Relaxed structures from a DFT study of randomly placed Al atoms on Ta sites in Al3Ta (I4/mmm); D022 structure, 6.2 per 100 lattice sites, or 25% of the Ta sites

They can include metastable forms, forms that only their symmetry keeps from distorting, and reference structures, such as a clean host or a free molecule. Many lattices were held, and may come from another functional. Learned potentials proposed many of the starting structures, and made any amorphous part.

A periodic cell (156 Al and 36 Ta atoms), relaxed in PBEsol with the lattice free:
192
Lattice="-7.7917 7.7624 -8.3922 3.9119 11.6348 8.3696 11.6656 3.8946 -8.3601" pbc="T T T"
Ta -1.844 9.699 -12.575
Ta 1.919 9.715 -12.596
Al 5.809 9.748 -12.596
Al 0.011 11.673 -12.561
Al 3.829 11.66 -12.568
Ta 5.746 13.6 -12.566
Al 5.8 7.721 -10.482
Al 1.942 7.761 -10.466
Al -3.783 9.689 -10.477
Al 3.822 9.702 -10.48
Al 7.78 9.694 -10.499
Al 5.799 11.666 -10.483
Al 7.723 13.57 -10.506
Al 5.849 15.522 -10.486
Al 0.028 9.701 -10.428
Al -1.898 11.629 -10.444
Al 1.924 11.648 -10.442
Al -0.006 13.557 -10.398
Al 3.85 13.561 -10.436
Ta 7.82 19.487 -8.464
Al 5.822 5.831 -8.365
Al 9.693 5.849 -8.396
Ta -3.896 7.774 -8.391
Ta 3.9 7.769 -8.367
Ta 7.737 7.767 -8.394
Al 5.826 9.691 -8.395
Al 9.688 9.68 -8.403
Ta -3.897 11.583 -8.392
Ta 3.899 11.6 -8.371
Ta 7.754 11.611 -8.431
Al 5.799 13.59 -8.379
Ta 7.794 15.496 -8.448
Al 3.912 15.642 -8.382
Al 5.901 17.495 -8.427
Al 3.866 19.305 -8.41
Al 1.963 5.85 -8.304
Ta 0.032 7.776 -8.303
Al -1.924 9.684 -8.322
Al 1.962 9.691 -8.326
Ta 0.028 11.621 -8.273
Al -1.953 13.553 -8.29
Al 1.997 13.578 -8.296
Ta 0.008 15.48 -8.292
Al 7.801 17.48 -6.36
Al 5.869 3.909 -6.264
Al 9.706 3.925 -6.293
Al -3.881 5.832 -6.331
Al -0.053 5.817 -6.261
Al 7.769 5.844 -6.271
Al 11.628 5.849 -6.291
Al -5.884 7.807 -6.312
Al 5.843 7.776 -6.253
Al 9.697 7.768 -6.278
Al -3.968 9.718 -6.288
Al 7.766 9.691 -6.267
Al 11.622 9.681 -6.296
Al 5.855 11.622 -6.275
Al 9.698 11.618 -6.284
Al 3.934 13.552 -6.275
Al 7.789 13.551 -6.324
Al -1.937 15.509 -6.268
Al 1.957 15.542 -6.268
Al 5.932 15.52 -6.32
Al 9.672 15.522 -6.327
Al 0.057 17.489 -6.257
Al 3.948 17.47 -6.339
Al 5.911 19.42 -6.341
Al 9.702 19.398 -6.346
Al 7.738 21.39 -6.334
Al 3.963 5.832 -6.235
Al -1.959 7.76 -6.249
Al 1.979 7.772 -6.201
Al 0.061 9.699 -6.194
Al 3.926 9.689 -6.229
Al -1.95 11.629 -6.247
Al 1.989 11.578 -6.219
Al 0.033 13.549 -6.223
Al 3.928 15.498 -4.252
Al -0.054 3.837 -4.208
Al 1.913 5.69 -4.169
Ta -2.005 5.772 -4.227
Al 0.009 7.723 -4.15
Al -3.899 7.792 -4.237
Al -1.952 9.74 -4.193
Ta 13.521 9.668 -4.179
Al 7.773 11.627 -4.17
Al -3.904 11.667 -4.216
Al 3.906 11.689 -4.154
Al 11.661 11.697 -4.155
Al -1.867 13.587 -4.197
Al 1.88 13.584 -4.154
Ta 5.896 13.602 -4.214
Ta 9.668 13.606 -4.196
Al 11.664 15.497 -4.241
Al 0.024 15.608 -4.197
Al 7.788 15.555 -4.207
Ta 2.082 17.515 -4.234
Ta 5.847 17.476 -4.249
Ta 9.727 17.474 -4.249
Al 0.062 19.406 -4.189
Al 3.955 19.42 -4.243
Al 7.782 19.408 -4.219
Al 11.622 19.423 -4.233
Al 3.953 3.856 -4.148
Ta 5.874 5.843 -4.126
Ta 9.705 5.853 -4.138
Al 3.885 7.718 -4.101
Al 7.779 7.781 -4.143
Al 11.62 7.76 -4.129
Ta 2.023 9.684 -4.074
Ta 5.834 9.686 -4.126
Ta 9.718 9.699 -4.126
Al 0.036 11.594 -4.082
Al -1.969 7.722 -2.161
Al -3.925 13.581 -2.16
Al -1.94 15.568 -2.191
Al -0.087 1.946 -2.14
Al 1.946 3.83 -2.123
Al -2.003 3.862 -2.141
Al -0.078 5.773 -2.133
Al 1.946 7.716 -2.079
Al 0.037 9.669 -2.065
Al 11.637 9.715 -2.062
Al -1.956 11.63 -2.133
Al 13.628 11.644 -2.123
Al 5.873 11.662 -2.067
Al 9.64 11.667 -2.07
Al 0.064 13.63 -2.103
Al 3.972 13.608 -2.106
Al 7.771 13.621 -2.073
Al 11.641 13.614 -2.119
Al 5.866 15.548 -2.112
Al 2.02 15.597 -2.12
Al 9.713 15.554 -2.098
Al 13.586 15.59 -2.134
Al 0.091 17.508 -2.148
Al 3.956 17.482 -2.087
Al 7.775 17.469 -2.107
Al 11.651 17.469 -2.13
Al 2.039 19.407 -2.092
Al 3.947 5.77 -2.05
Al 5.903 7.754 -2.017
Al 9.649 7.759 -2.025
Al 3.95 9.737 -2.016
Al 7.761 9.714 -2.011
Al 2.019 11.63 -2.025
Ta -0.035 3.862 -0.062
Al -1.951 9.669 -0.064
Al -1.93 13.577 -0.119
Al 1.964 13.629 -0.068
Al 13.581 13.59 -0.07
Ta -0.031 15.591 -0.088
Al -1.942 17.517 -0.084
Al 1.923 1.937 -0.048
Al 1.941 5.792 -0.047
Ta -0.047 7.704 -0.044
Al 3.891 7.74 0.039
Al 1.955 9.686 0.043
Al 9.682 9.71 0.029
Al 0.019 11.624 -0.023
Al 5.872 13.62 0.042
Al 9.765 13.587 -0.012
Ta 3.967 15.547 0.001
Ta 11.679 15.562 -0.032
Al 1.988 17.471 -0.011
Al 5.843 9.684 0.109
Ta 3.961 11.686 0.064
Ta 7.751 11.683 0.076
Ta 7.794 15.548 0.051
Al -0.015 13.63 1.998
Al 11.713 13.629 2.042
Al 1.929 15.533 2.03
Al 1.882 3.86 2.07
Al 3.824 5.755 2.083
Al 1.878 7.701 2.07
Al -0.035 9.649 2.082
Al 3.862 9.687 2.085
Al 1.935 11.674 2.061
Al 9.744 11.66 2.094
Al 3.829 13.623 2.077
Al 7.89 13.614 2.124
Al 5.869 15.518 2.137
Al 5.86 11.688 2.157
Al 3.889 7.694 4.099
Al 2.042 9.718 4.142
Al 3.874 11.709 4.123
Ta 1.854 13.609 4.111
Al 5.812 9.737 4.176
Al 5.871 13.585 4.197
Al 3.884 9.742 6.209
Al 5.866 11.675 6.232
Ta 3.884 11.654 8.315

A periodic cell (156 Al and 36 Ta atoms), relaxed in PBEsol with the lattice free:
192
Lattice="1.9163 -5.8188 12.5627 -13.6138 1.9507 4.2226 -5.8161 -13.6016 -4.1885" pbc="T T T"
Al -7.745 -13.571 -2.077
Al -9.727 -11.709 -2.054
Al -5.786 -11.703 -2.046
Al -7.738 -9.782 -2.038
Al -5.799 -13.611 0.041
Ta -15.547 -11.661 0.023
Ta -7.79 -11.702 0.042
Al -5.776 -9.783 0.033
Al -13.618 -9.741 0.022
Al -9.694 -9.702 0.042
Ta -11.683 -7.823 -0.009
Al -7.652 -7.794 0.026
Al -3.942 -7.725 0.015
Al -3.902 -3.909 0.017
Al -1.953 -1.945 0.032
Al -9.712 -13.616 0.069
Ta -11.661 -11.661 0.059
Al -9.69 -5.869 0.064
Al -5.861 -5.754 0.076
Al -5.76 -15.561 2.096
Al -15.558 -13.584 2.125
Al -7.728 -13.588 2.14
Al -17.465 -11.652 2.138
Al -5.769 -11.696 2.1
Al -7.714 -9.781 2.092
Al -3.85 -9.771 2.07
Al -15.53 -9.726 2.135
Al -13.602 -7.78 2.129
Al -9.734 -7.812 2.09
Al -5.815 -7.781 2.093
Al -15.513 -5.853 2.122
Al -11.694 -5.839 2.098
Al -7.81 -5.792 2.108
Al -3.914 -5.787 2.092
Al -13.544 -3.86 2.082
Al -1.906 -3.892 2.052
Al -9.761 -3.797 2.122
Al -5.892 -3.795 2.121
Al -7.815 -1.872 2.12
Al -3.913 -1.914 2.079
Al -5.865 0.025 2.104
Al -11.734 -13.579 2.162
Al -13.628 -11.657 2.155
Al -9.745 -11.645 2.155
Al -11.737 -9.722 2.15
Al -17.48 -7.831 2.17
Al -7.76 -7.835 4.116
Al -3.915 -7.699 4.116
Ta -1.929 -5.805 4.129
Al -3.918 -3.872 4.126
Al -11.65 -15.501 4.204
Al -7.8 -15.523 4.196
Ta -5.782 -13.665 4.224
Ta -17.466 -13.595 4.233
Al -9.772 -13.485 4.222
Al -15.552 -11.669 4.239
Al -7.715 -11.671 4.218
Al -3.886 -11.688 4.209
Ta -17.438 -9.771 4.237
Al -9.694 -9.757 4.188
Ta -5.744 -9.724 4.15
Ta -2.002 -9.695 4.227
Al -11.652 -7.777 4.246
Al -15.59 -7.739 4.216
Al -9.667 -5.874 4.162
Ta -13.603 -5.82 4.191
Al -5.956 -5.758 4.176
Al -15.55 -3.881 4.171
Al -11.625 -3.882 4.192
Al -7.847 -3.802 4.158
Al -1.922 -1.964 4.189
Ta -13.595 -1.901 4.183
Ta -5.849 -1.881 4.219
Ta -9.761 -1.849 4.197
Al -11.674 0.034 4.212
Al -7.797 0.034 4.217
Ta -13.601 1.932 4.249
Ta -13.666 -13.583 4.26
Al -11.728 -11.63 4.296
Ta -13.652 -9.711 4.293
Al -7.672 -9.73 6.246
Al -9.698 -7.804 6.234
Al -5.81 -7.796 6.245
Al -7.787 -5.801 6.228
Al -3.881 -5.807 6.236
Al -9.735 -3.817 6.243
Al -13.633 -15.559 6.291
Al -9.744 -15.553 6.251
Al -5.781 -15.571 6.331
Al -15.571 -13.627 6.35
Al -11.734 -13.614 6.32
Al -7.727 -13.593 6.28
Al -17.462 -11.672 6.341
Al -5.774 -11.667 6.309
Al -9.685 -11.635 6.278
Al -11.723 -9.712 6.343
Al -3.883 -9.686 6.327
Al -13.699 -7.767 6.339
Al -1.977 -7.74 6.273
Al -15.523 -5.792 6.287
Al -11.701 -5.811 6.288
Al -13.597 -3.863 6.273
Al -1.936 -3.912 6.256
Al -5.853 -3.801 6.271
Al -11.669 -1.921 6.291
Al -7.815 -1.906 6.294
Al -3.91 -1.92 6.317
Al -13.554 0.016 6.326
Al -3.885 -13.626 6.369
Al -13.701 -11.662 6.375
Al -2.025 -11.658 6.358
Al -15.563 -9.725 6.37
Al -9.746 -13.589 8.319
Al -9.7 -9.707 8.317
Ta -7.762 -7.719 8.272
Al -9.769 -5.829 8.291
Al -5.84 -5.789 8.321
Ta -7.802 -3.885 8.317
Ta -3.875 -3.897 8.339
Al -9.748 -17.499 8.359
Al -5.816 -17.491 8.406
Ta -15.559 -15.563 8.409
Ta -11.684 -15.58 8.355
Al -7.805 -15.586 8.385
Al -17.479 -13.635 8.427
Al -13.619 -13.607 8.422
Al -5.843 -13.633 8.45
Ta -7.737 -11.663 8.366
Al -11.709 -11.592 8.42
Al -5.837 -9.684 8.392
Al -11.711 -7.831 8.397
Ta -3.923 -7.723 8.386
Al -13.606 -5.826 8.388
Al -1.946 -5.828 8.372
Ta -11.663 -3.852 8.362
Ta -0.022 -3.874 8.383
Al -13.589 -1.933 8.376
Al -9.726 -1.935 8.385
Ta -3.878 -15.565 8.458
Al -1.944 -13.601 8.478
Ta -15.599 -11.674 8.498
Ta -3.919 -11.654 8.503
Al -13.689 -9.702 8.486
Al -1.972 -9.681 8.466
Al -7.787 -9.682 10.447
Al -9.679 -7.737 10.422
Al -11.678 -5.773 10.446
Al -7.802 -5.791 10.431
Al -5.871 -3.888 10.444
Al -11.702 -17.479 10.481
Al -17.498 -15.56 10.528
Al -13.632 -15.553 10.488
Al -9.777 -15.561 10.473
Al -15.584 -13.622 10.537
Al -11.676 -13.635 10.458
Al -7.782 -13.591 10.503
Al -3.907 -13.594 10.541
Al -13.677 -11.685 10.537
Al -9.671 -11.643 10.456
Al -5.871 -11.583 10.533
Al -1.968 -11.618 10.521
Al -11.657 -9.695 10.468
Al -3.974 -9.658 10.529
Al -13.683 -7.719 10.515
Al -5.878 -7.716 10.471
Al -1.975 -7.702 10.496
Al -3.936 -5.809 10.487
Al -0.001 -5.824 10.49
Al -13.622 -3.871 10.472
Al -9.739 -3.88 10.452
Al -1.956 -3.933 10.478
Al -11.671 -1.956 10.491
Al -11.676 -11.644 12.542
Ta -9.713 -9.667 12.518
Al -11.682 -7.748 12.52
Ta -9.753 -5.795 12.519
Al -15.565 -15.56 12.614
Ta -13.625 -13.617 12.59
Al -13.641 -9.687 12.615
Ta -5.923 -9.632 12.622
Al -7.819 -7.705 12.568
Al -3.918 -7.742 12.602
Ta -13.618 -5.796 12.583
Ta -5.887 -5.793 12.562
Ta -1.954 -5.799 12.6
Al -11.691 -3.859 12.572
Al -7.82 -3.88 12.564
Al -9.759 -7.706 14.642
Al -13.6 -7.711 14.675
Al -11.682 -5.792 14.663
Al -7.823 -5.792 14.661
Al -9.748 -3.872 14.678

A periodic cell (156 Al and 36 Ta atoms), relaxed in PBEsol with the lattice free:
192
Lattice="-1.9422 -13.6089 -4.1551 13.5927 -1.9348 -4.1837 5.8241 -5.8662 12.5737" pbc="T T T"
Al 9.688 -15.535 -6.252
Al 11.646 -13.542 -6.288
Al 9.721 -11.66 -6.259
Al 11.651 -9.715 -6.286
Al 7.809 -13.584 -6.203
Al 11.631 -15.553 -4.183
Ta 13.525 -13.63 -4.223
Al 11.654 -11.646 -4.17
Ta 9.736 -9.714 -4.171
Al 7.777 -7.772 -4.235
Al 11.624 -7.778 -4.195
Ta 13.536 -5.888 -4.16
Ta 9.712 -5.816 -4.207
Al 11.651 -3.875 -4.177
Al 7.788 -15.578 -4.115
Al 1.867 -13.724 -4.145
Ta 9.741 -13.611 -4.123
Al 3.835 -11.715 -4.076
Al 7.808 -11.646 -4.077
Al 5.806 -9.737 -4.148
Ta 13.581 -9.688 -4.147
Ta 5.923 -13.586 -4.033
Al 11.639 -17.505 -2.055
Al 13.568 -15.563 -2.083
Al -0.034 -13.616 -2.108
Al 13.552 -11.679 -2.079
Al 1.896 -11.647 -2.098
Al -0.014 -9.69 -2.108
Al 3.835 -9.658 -2.107
Al 7.819 -9.666 -2.084
Al 9.746 -7.766 -2.093
Al 13.523 -7.785 -2.068
Al 1.891 -7.75 -2.097
Al 5.826 -7.715 -2.1
Al 3.856 -5.867 -2.102
Al 7.797 -5.884 -2.121
Al 11.63 -5.842 -2.075
Al 5.852 -3.911 -2.063
Al 9.743 -3.893 -2.073
Al 13.555 -3.941 -2.119
Al 9.752 -15.568 -2.014
Al 5.872 -15.535 -2.002
Al 7.828 -13.668 -1.985
Al 3.901 -13.635 -2.035
Al 11.658 -13.634 -2.036
Al 5.851 -11.652 -2.019
Al 9.771 -11.68 -2.02
Al 11.645 -9.731 -2.048
Al 7.805 -1.895 -2.018
Ta 15.491 -3.872 -0.07
Al 13.578 -17.515 0.036
Ta 3.885 -15.621 0.031
Ta 15.455 -15.522 0.018
Al 1.95 -13.599 -0.017
Ta 15.514 -11.709 0.014
Al 3.929 -11.627 0.023
Al 7.729 -11.635 0.04
Al 1.913 -9.758 -0.019
Al 5.83 -9.679 -0.04
Al 9.717 -9.738 0.016
Al 13.571 -9.745 0.016
Ta 3.831 -7.775 -0.016
Ta 11.643 -7.777 0.022
Al 15.499 -7.819 -0.004
Ta 7.815 -7.742 -0.033
Al 13.592 -5.853 -0.017
Al 1.965 -5.795 0.028
Al 5.788 -5.848 0.001
Al 9.727 -5.804 0.027
Al 7.692 -3.921 0.022
Ta 11.683 -3.88 -0.004
Al 4.006 -3.795 -0.005
Al 1.904 -2.028 -0.023
Al 9.753 -17.545 0.074
Ta 7.801 -15.63 0.125
Ta 11.666 -15.566 0.107
Al 5.841 -13.628 0.108
Al 9.702 -13.615 0.126
Al 13.571 -13.617 0.056
Ta 11.679 -11.695 0.071
Al 5.888 -1.88 0.05
Al 15.499 -17.514 2.111
Al 1.896 -15.563 2.101
Al 5.812 -15.601 2.147
Al 3.828 -13.655 2.124
Al 15.549 -13.61 2.125
Al 1.873 -11.677 2.062
Al 5.827 -11.668 2.095
Al 9.721 -11.614 2.112
Al 13.584 -11.622 2.126
Al 15.553 -9.775 2.095
Al 3.869 -9.686 2.081
Al 11.647 -9.71 2.117
Al 7.771 -9.641 2.078
Al 1.907 -7.842 2.102
Al 5.823 -7.789 2.061
Al 9.742 -7.77 2.105
Al 13.551 -7.783 2.091
Al 3.899 -5.866 2.075
Al 7.783 -5.899 2.104
Al 11.664 -5.839 2.104
Al 15.525 -5.802 2.061
Al 1.926 -3.892 2.055
Al 5.858 -3.903 2.09
Al 9.76 -3.902 2.116
Al 3.884 -1.959 2.082
Al 13.58 -19.465 2.154
Al 7.828 -17.565 2.198
Al 11.662 -17.554 2.17
Al 9.75 -15.659 2.199
Al 13.583 -15.625 2.161
Al 7.81 -13.66 2.16
Al 11.641 -13.626 2.186
Al 3.918 -11.736 4.135
Ta 5.817 -9.72 4.131
Al 3.846 -3.919 4.112
Al 15.542 -19.479 4.212
Al 5.825 -17.398 4.224
Al 3.8 -15.552 4.204
Al 7.876 -15.604 4.247
Al 15.507 -15.554 4.209
Al 5.902 -13.746 4.204
Al 9.732 -13.6 4.229
Al 13.522 -13.604 4.232
Al 7.749 -11.668 4.15
Al 15.543 -11.692 4.182
Al 11.638 -11.625 4.228
Ta 9.692 -9.68 4.198
Ta 13.616 -9.686 4.185
Al 3.872 -7.796 4.163
Al 7.763 -7.779 4.211
Al 11.645 -7.77 4.223
Al 15.53 -7.8 4.181
Ta 13.62 -5.879 4.177
Ta 17.407 -5.882 4.159
Ta 5.847 -5.842 4.185
Ta 9.704 -5.841 4.239
Al 7.782 -3.924 4.211
Al 11.676 -19.491 4.284
Ta 9.774 -17.6 4.317
Ta 13.584 -17.534 4.269
Al 11.647 -15.591 4.299
Al 5.823 -11.635 6.234
Al 3.817 -17.493 6.278
Al 5.819 -15.577 6.272
Al 9.711 -15.619 6.343
Al 13.629 -15.611 6.34
Al 3.828 -13.635 6.251
Al 7.798 -13.589 6.258
Al 11.637 -13.589 6.302
Al 15.561 -13.635 6.257
Al 17.46 -11.695 6.274
Al 9.704 -11.578 6.292
Al 13.604 -11.608 6.279
Al 3.892 -9.744 6.265
Al 7.756 -9.713 6.284
Al 11.655 -9.697 6.302
Al 15.541 -9.731 6.302
Al 5.819 -7.809 6.297
Al 9.707 -7.794 6.346
Al 13.614 -7.803 6.319
Al 17.435 -7.795 6.33
Al 3.918 -5.874 6.269
Al 11.675 -5.883 6.33
Al 5.753 -3.906 6.286
Al 9.76 -19.481 6.433
Al 11.684 -17.584 6.398
Al 7.803 -17.547 6.355
Al 7.759 -5.88 6.351
Ta 3.884 -15.556 8.344
Ta 7.73 -15.531 8.345
Al 5.814 -13.62 8.325
Al 9.711 -13.604 8.335
Ta 3.908 -11.716 8.338
Al 5.833 -17.528 8.356
Ta 7.729 -11.677 8.352
Ta 11.676 -11.654 8.381
Al 5.799 -9.739 8.379
Al 13.605 -9.741 8.442
Ta 3.877 -7.775 8.382
Ta 15.505 -7.807 8.437
Al 5.841 -5.828 8.435
Al 9.705 -9.749 8.453
Ta 7.755 -7.826 8.461
Ta 11.669 -7.807 8.483
Al 9.682 -5.843 8.472
Al 5.791 -11.709 10.475
Al 7.715 -9.791 10.507
Al 5.793 -7.863 10.504
Al 9.71 -7.823 10.523
Al 7.732 -5.847 10.471
Al 5.883 -5.874 12.538

A periodic cell (144 Al and 48 Ta atoms), relaxed in PBEsol with the lattice free:
192
Lattice="-7.6637 7.665 -8.4926 3.8319 11.4955 8.4908 11.496 3.833 -8.4925" pbc="T T T"
Ta 1.916 9.582 -12.739
Ta 5.748 9.583 -12.739
Al 3.833 11.498 -12.737
Ta 5.748 13.414 -12.74
Al 3.833 15.33 -12.737
Al 1.916 7.664 -10.616
Al 5.747 7.664 -10.616
Al 0 9.581 -10.616
Al 3.832 9.581 -10.616
Al 7.664 9.581 -10.616
Al 1.916 11.496 -10.617
Al 5.748 11.496 -10.617
Al 3.832 13.413 -10.617
Al 7.664 13.413 -10.617
Al 5.748 15.329 -10.617
Al 1.917 5.749 -8.491
Al 5.748 5.749 -8.491
Al 9.58 5.749 -8.491
Ta -3.832 7.666 -8.493
Ta 0 7.666 -8.493
Ta 3.832 7.666 -8.493
Ta 7.664 7.666 -8.493
Al -1.915 9.581 -8.491
Al 1.917 9.581 -8.491
Al 5.749 9.581 -8.491
Al 9.581 9.581 -8.491
Ta 0 11.498 -8.493
Ta 3.832 11.498 -8.493
Ta 7.664 11.498 -8.493
Al 1.917 13.413 -8.491
Al 5.749 13.414 -8.492
Ta 3.832 15.33 -8.494
Ta 7.664 15.33 -8.494
Al 5.749 17.246 -8.492
Ta 7.664 19.162 -8.494
Al 5.748 3.832 -6.37
Al 9.58 3.832 -6.37
Al -3.832 5.748 -6.37
Al -0.001 5.748 -6.37
Al 3.832 5.748 -6.37
Al 7.663 5.748 -6.37
Al 11.496 5.748 -6.37
Al -5.748 7.665 -6.37
Al -1.915 7.665 -6.37
Al 1.917 7.665 -6.37
Al 5.748 7.664 -6.37
Al 9.58 7.664 -6.37
Al -3.832 9.58 -6.371
Al 0 9.58 -6.371
Al 3.832 9.58 -6.371
Al 7.664 9.58 -6.371
Al 11.496 9.58 -6.371
Al -1.916 11.497 -6.371
Al 1.917 11.497 -6.371
Al 5.748 11.497 -6.371
Al 9.58 11.497 -6.371
Al 0 13.412 -6.371
Al 3.832 13.412 -6.371
Al 7.664 13.412 -6.371
Al 1.916 15.329 -6.371
Al 5.749 15.329 -6.371
Al 9.58 15.329 -6.371
Al 3.831 17.244 -6.371
Al 7.664 17.244 -6.372
Al 5.748 19.161 -6.372
Al 9.58 19.161 -6.372
Al 7.663 21.076 -6.372
Ta 5.748 1.917 -4.247
Al -3.831 3.833 -4.244
Al 0 3.833 -4.244
Al 3.832 3.833 -4.245
Al 7.664 3.832 -4.245
Ta -1.916 5.75 -4.247
Ta 1.916 5.749 -4.247
Ta 5.748 5.749 -4.247
Ta 9.58 5.749 -4.247
Al -3.831 7.665 -4.245
Al 0.001 7.665 -4.245
Al 3.833 7.664 -4.245
Al 7.665 7.665 -4.245
Ta -1.916 9.582 -4.247
Ta 1.916 9.582 -4.247
Ta 5.748 9.581 -4.247
Ta 9.58 9.581 -4.247
Al -3.831 11.497 -4.245
Al 0.001 11.497 -4.246
Al 3.833 11.497 -4.246
Al 7.665 11.497 -4.246
Al 11.496 11.497 -4.246
Ta -1.916 13.414 -4.248
Ta 1.916 13.414 -4.248
Ta 5.748 13.414 -4.248
Ta 9.58 13.414 -4.248
Al 0.001 15.329 -4.246
Al 3.833 15.329 -4.246
Al 7.665 15.329 -4.246
Al 11.496 15.329 -4.246
Ta 1.916 17.246 -4.248
Ta 5.748 17.246 -4.248
Ta 9.58 17.246 -4.248
Al 3.832 19.161 -4.246
Al 7.665 19.161 -4.246
Al 0 1.916 -2.124
Al 3.832 1.916 -2.124
Al -1.917 3.832 -2.124
Al 1.915 3.831 -2.124
Al 5.748 3.831 -2.124
Al 0 5.748 -2.124
Al 3.832 5.748 -2.124
Al 7.664 5.748 -2.124
Al -1.916 7.664 -2.124
Al 1.916 7.664 -2.125
Al 5.747 7.663 -2.125
Al 9.579 7.663 -2.124
Al 0.001 9.581 -2.125
Al 3.832 9.58 -2.125
Al 7.664 9.58 -2.125
Al 11.496 9.58 -2.125
Al -1.916 11.496 -2.125
Al 1.916 11.496 -2.125
Al 5.747 11.496 -2.125
Al 9.579 11.495 -2.125
Al 13.411 11.496 -2.125
Al -3.832 13.412 -2.125
Al 0 13.412 -2.125
Al 3.832 13.413 -2.125
Al 7.664 13.412 -2.125
Al 11.495 13.412 -2.125
Al -1.916 15.328 -2.125
Al 1.916 15.328 -2.125
Al 5.747 15.328 -2.125
Al 9.579 15.328 -2.125
Al 13.411 15.328 -2.125
Al 0 17.245 -2.125
Al 3.832 17.245 -2.125
Al 7.664 17.244 -2.125
Al 11.496 17.245 -2.125
Al 1.915 19.16 -2.126
Ta 0 0.001 0
Al 1.916 1.916 0.001
Ta 0 3.833 -0.001
Ta 3.832 3.833 -0.001
Al 1.917 5.748 0.001
Al 5.748 5.748 0.001
Ta 0 7.665 -0.001
Ta 3.832 7.665 -0.001
Ta 7.664 7.665 -0.001
Al -1.915 9.581 0.001
Al 1.917 9.581 0
Al 5.748 9.58 0.001
Al 9.58 9.58 0.001
Ta 0 11.497 -0.002
Ta 3.832 11.497 -0.002
Ta 7.664 11.497 -0.002
Ta 11.495 11.497 -0.002
Al -1.915 13.413 0
Al 1.917 13.413 0
Al 5.748 13.413 0
Al 9.58 13.412 0
Al 13.412 13.412 0
Ta 0 15.33 -0.002
Ta 3.832 15.33 -0.002
Ta 7.664 15.329 -0.002
Ta 11.496 15.329 -0.002
Al -1.915 17.245 0
Al 1.917 17.245 0
Al 1.916 3.832 2.122
Al 3.831 5.747 2.122
Al 1.916 7.664 2.122
Al 5.748 7.664 2.122
Al 0 9.579 2.121
Al 3.831 9.579 2.121
Al 7.663 9.579 2.121
Al 1.916 11.496 2.121
Al 5.748 11.496 2.121
Al 9.579 11.496 2.121
Al -0.001 13.411 2.121
Al 3.831 13.412 2.121
Al 7.663 13.411 2.121
Al 11.495 13.411 2.121
Al 1.916 15.328 2.121
Al 5.748 15.328 2.121
Ta 1.916 5.749 4.245
Al 3.832 7.664 4.247
Ta 1.916 9.581 4.245
Ta 5.748 9.581 4.245
Al 3.832 11.496 4.246
Al 7.664 11.496 4.247
Ta 1.916 13.413 4.244
Ta 5.748 13.413 4.244
Al 3.832 9.579 6.367
Al 5.747 11.495 6.367
